Relaxed crystal structures

AlGePo (P-3m1), relaxed in r2SCAN+rVV10:
{"group": "P-3m1", "cell": {"a": 4.126, "c": 12.708}, "sites": [["Al", "2d", "1/3", "2/3", 0.7246], ["Ge", "2d", "1/3", "2/3", 0.5314], ["Po", "2c", 0, 0, 0.8317]]}
